Relaxed structures: P42/nmc Zn3P2(100) on Fm-3m MgSe(100)

1 cell of Zn3P2(100) on 6 of MgSe(100), with [010] along [011]; the film is strained by +2.3% and −3.6% in the plane and −0.1% along its normal. The learned potential PET-MAD placed the film on the substrate, for up to three pairs of terminations. DFT then relaxed up to 6 Å on each side of the interface, with the rest of the substrate held and the rest of the film rigid, and the same atoms of each slab alone.

The strained slab of P42/nmc Zn3P2(100) alone (48 P and 72 Zn atoms), relaxed in r2SCAN+rVV10:
120
Lattice="7.7089 0 0 0 11.5633 0 0 0 38.4" pbc="T T F"
P 0.096 7.873 7.074
P 3.73 7.874 7.073
Zn 1.914 6.426 7.297
Zn 5.768 8.824 7.51
Zn 1.913 9.116 7.805
P 1.911 4.907 9.032
P 5.764 4.875 9
P 5.766 10.651 9.008
Zn 4.258 6.832 9.086
Zn 7.278 6.828 9.086
P 1.911 10.864 9.275
Zn 0.046 3.746 9.5
Zn 3.775 3.744 9.501
Zn 3.931 0.197 9.619
Zn 7.6 0.2 9.619
Zn 5.767 9.129 10.795
Zn 1.909 9.171 10.911
Zn 1.913 6.121 11.096
P 3.848 2.097 11.165
P 7.688 2.1 11.166
Zn 5.764 3.931 11.166
P 3.829 7.808 11.243
P 7.701 7.805 11.244
Zn 1.912 0.776 11.503
Zn 5.769 0.872 11.694
Zn 3.581 3.346 13.21
Zn 0.23 3.36 13.211
P 5.76 4.893 13.213
P 1.912 4.996 13.207
Zn 4.088 6.533 13.209
Zn 7.44 6.53 13.211
Zn 0.001 9.457 13.21
Zn 3.817 9.462 13.208
P 1.907 10.742 13.207
P 5.765 10.685 13.206
Zn 5.769 0.729 14.921
Zn 1.907 0.772 14.922
P 3.842 2.087 15.223
P 7.689 2.098 15.226
Zn 5.756 3.735 15.226
Zn 1.916 6.214 15.185
P 3.83 7.862 15.189
P 7.699 7.859 15.192
Zn 1.909 9.224 15.491
Zn 5.766 9.17 15.499
Zn 3.856 0.49 17.209
Zn 7.674 0.496 17.211
Zn 0.228 3.433 17.202
Zn 3.591 3.42 17.202
P 5.764 4.957 17.206
P 1.917 5.062 17.202
Zn 4.091 6.602 17.204
Zn 7.443 6.599 17.206
P 1.909 10.831 17.207
P 5.767 10.776 17.202
Zn 1.907 9.223 18.922
Zn 5.764 9.181 18.914
P 3.841 2.091 19.182
P 7.687 2.103 19.183
Zn 5.755 3.741 19.187
Zn 1.914 6.216 19.218
P 3.831 7.862 19.217
P 7.694 7.859 19.22
Zn 5.768 0.736 19.49
Zn 1.905 0.786 19.497
Zn 3.581 3.346 21.2
Zn 0.23 3.36 21.201
P 5.76 4.893 21.203
P 1.912 4.996 21.197
Zn 4.088 6.533 21.198
Zn 7.44 6.53 21.201
Zn 0.001 9.457 21.199
Zn 3.817 9.462 21.198
P 1.907 10.742 21.197
P 5.765 10.685 21.196
Zn 5.769 0.729 22.911
Zn 1.907 0.772 22.912
P 3.842 2.087 23.213
P 7.689 2.098 23.216
Zn 5.756 3.735 23.216
Zn 1.916 6.214 23.175
P 3.83 7.862 23.178
P 7.699 7.859 23.182
Zn 1.909 9.224 23.481
Zn 5.766 9.17 23.489
Zn 3.856 0.49 25.199
Zn 7.674 0.496 25.201
Zn 0.228 3.433 25.192
Zn 3.591 3.42 25.191
P 5.764 4.957 25.195
P 1.917 5.062 25.192
Zn 4.091 6.602 25.194
Zn 7.443 6.599 25.196
P 1.909 10.831 25.197
P 5.767 10.776 25.191
Zn 1.913 9.082 26.702
Zn 5.773 9.168 26.883
P 3.857 2.138 27.143
P 7.673 2.142 27.141
Zn 1.924 6.032 27.226
Zn 5.763 3.834 27.313
P 0.003 7.861 27.254
P 3.827 7.867 27.253
Zn 5.766 0.752 27.457
Zn 1.91 0.848 27.6
Zn 0.089 9.762 28.764
Zn 3.732 9.769 28.763
Zn 3.909 6.209 28.905
Zn 7.628 6.197 28.902
P 5.767 10.636 29.114
Zn 0.382 3.155 29.268
Zn 3.447 3.156 29.267
P 5.765 5.035 29.393
P 1.917 5.079 29.395
P 1.909 10.892 29.39
Zn 5.772 0.828 30.56
Zn 1.909 1.162 30.901
Zn 5.763 3.528 31.146
P 3.958 2.078 31.261
P 7.578 2.087 31.266
